Relaxed surfaces of Zn4TeSe3 (R3m)

Miller indices refer to the conventional cell with roughly a = 4.1 Å, c = 40.5 Å. A slab's termination, or an adsorbate's site, needn't be the most stable one. Unless it was free, the lattice is the bulk crystal's, which may come from another functional.

A (11-20) slab (18 Se, 6 Te and 24 Zn atoms), relaxed in r2SCAN+rVV10:
48
Lattice="7.0489 0 0 2.3496 13.2811 0 0 0 24.4342" pbc="T T F"
Te 6.985 12.264 6.61
Se 7.033 2.482 7.042
Se 2.352 5.664 7.082
Se 4.698 8.865 7.078
Zn 6.745 0.154 7.443
Zn 6.787 9.894 7.644
Zn 2.085 3.391 7.725
Zn 4.436 6.602 7.754
Zn 6.001 13.159 8.864
Zn 5.96 3.138 9.12
Zn 1.247 6.4 9.114
Zn 3.592 9.607 9.107
Te 3.585 12.239 9.094
Se 3.626 2.32 9.216
Se 8.282 8.855 9.227
Se 5.966 5.587 9.287
Te 7.091 12.246 11.084
Se 7.137 2.371 11.18
Zn 2.439 3.131 11.248
Se 2.42 5.594 11.165
Se 4.742 8.841 11.187
Zn 2.444 13.212 11.233
Zn 4.758 6.385 11.288
Zn 7.091 9.622 11.254
Zn 1.233 6.385 13.146
Zn 5.964 3.131 13.186
Se 8.266 8.841 13.247
Zn 3.567 9.622 13.18
Zn 5.968 13.212 13.202
Se 3.612 2.371 13.254
Se 5.945 5.594 13.269
Te 3.567 12.246 13.35
Se 2.442 5.587 15.147
Se 7.15 2.32 15.218
Se 4.758 8.855 15.207
Zn 2.435 3.138 15.314
Zn 4.771 6.4 15.321
Zn 7.116 9.607 15.327
Te 7.11 12.239 15.34
Zn 2.477 13.159 15.57
Zn 5.609 3.391 16.709
Zn 7.961 6.602 16.68
Zn 3.262 9.894 16.791
Zn 3.221 0.154 16.992
Se 3.508 2.482 17.392
Se 5.876 5.664 17.353
Se 8.222 8.865 17.356
Te 3.46 12.264 17.824

A (1 0 -1 16) slab (18 Se, 6 Te and 24 Zn atoms), relaxed in r2SCAN+rVV10 with the first 16 atoms held:
48
Lattice="4.0697 0 0 0 23.0155 0 0 0 24.6967" pbc="T T F"
Zn 0 5.761 11.198
Se 2.035 10.042 11.246
Zn 0 11.444 11.298
Se 2.035 15.734 11.333
Te 2.035 4.211 11.355
Zn 0 17.137 11.384
Se 2.035 21.427 11.42
Zn 0 22.833 11.465
Zn 2.035 8.639 13.231
Se 0 12.92 13.28
Zn 2.035 14.322 13.332
Te 0 7.09 13.389
Se 0 18.613 13.367
Zn 2.035 20.015 13.418
Se 0 1.29 13.453
Zn 2.035 2.696 13.499
Te 2.035 20.972 6.905
Se 2.035 4.277 7.125
Se 2.035 10.018 7.171
Se 2.035 15.718 7.25
Zn 0 22.306 7.598
Zn 0 5.358 7.77
Zn 0 11.106 7.818
Zn 0 16.804 7.898
Zn 2.035 2.86 9.095
Te 0 1.241 9.237
Zn 2.035 8.656 9.181
Se 0 7.245 9.255
Zn 2.035 14.363 9.267
Se 0 12.949 9.35
Zn 2.035 20.015 9.354
Se 0 18.617 9.467
Se 2.035 15.849 15.248
Te 2.035 10.09 15.416
Zn 0 17.238 15.399
Se 2.035 21.468 15.389
Se 2.035 4.147 15.478
Zn 0 11.715 15.472
Zn 0 22.877 15.485
Zn 0 5.564 15.579
Zn 2.035 19.586 16.88
Zn 2.035 2.253 16.951
Zn 2.035 8.027 16.965
Zn 2.035 14.21 16.957
Se 0 1.146 17.549
Se 0 18.482 17.487
Se 0 6.91 17.593
Te 0 12.965 17.782

A (11-23) slab (18 Se, 6 Te and 24 Zn atoms), relaxed in r2SCAN+rVV10 with the first 18 atoms held:
48
Lattice="7.0489 0 0 -1.1748 13.4361 0 0 0 25.9306" pbc="T T F"
Zn 0 8.912 10.755
Te 0 11.507 11.153
Zn 2.35 12.518 11.308
Se 3.524 1.485 11.676
Zn 5.874 2.242 11.792
Se 5.874 4.661 12.162
Zn 1.175 5.42 12.279
Se 1.175 7.839 12.649
Zn 3.524 8.604 12.767
Te 3.524 11.199 13.164
Zn 5.874 12.21 13.319
Se 0 1.177 13.687
Zn 2.35 1.934 13.803
Se 2.35 4.353 14.174
Zn 4.699 5.112 14.29
Se 4.699 7.531 14.661
Zn 0 8.296 14.778
Te 0 10.891 15.175
Te -0.211 12.308 6.584
Zn 1.848 13.294 7.521
Se 3.482 2.209 7.608
Se 5.821 5.273 8.12
Zn 5.591 2.911 8.417
Se 1.018 8.478 8.591
Zn 0.833 6.137 8.901
Zn -1.024 12.627 8.935
Te 3.494 11.874 9.033
Zn 3.088 9.353 9.306
Zn 2.335 2.483 9.698
Se 0.037 1.626 9.764
Se 2.38 4.898 10.246
Zn 4.706 5.72 10.205
Se 4.685 8.135 10.687
Zn 2.456 11.724 15.476
Se 3.563 0.779 15.638
Zn 5.904 1.557 15.824
Se 5.889 4.03 16.147
Zn 1.23 4.736 16.28
Se 1.343 7.223 16.545
Zn 3.729 8.251 16.819
Zn 5.558 11.825 17.025
Zn 2.015 1.559 17.261
Te 3.388 10.653 17.683
Se 6.959 0.617 17.813
Zn 4.268 4.724 17.755
Zn -0.476 7.109 17.883
Se 2.204 3.726 18.267
Se 4.531 6.892 18.798
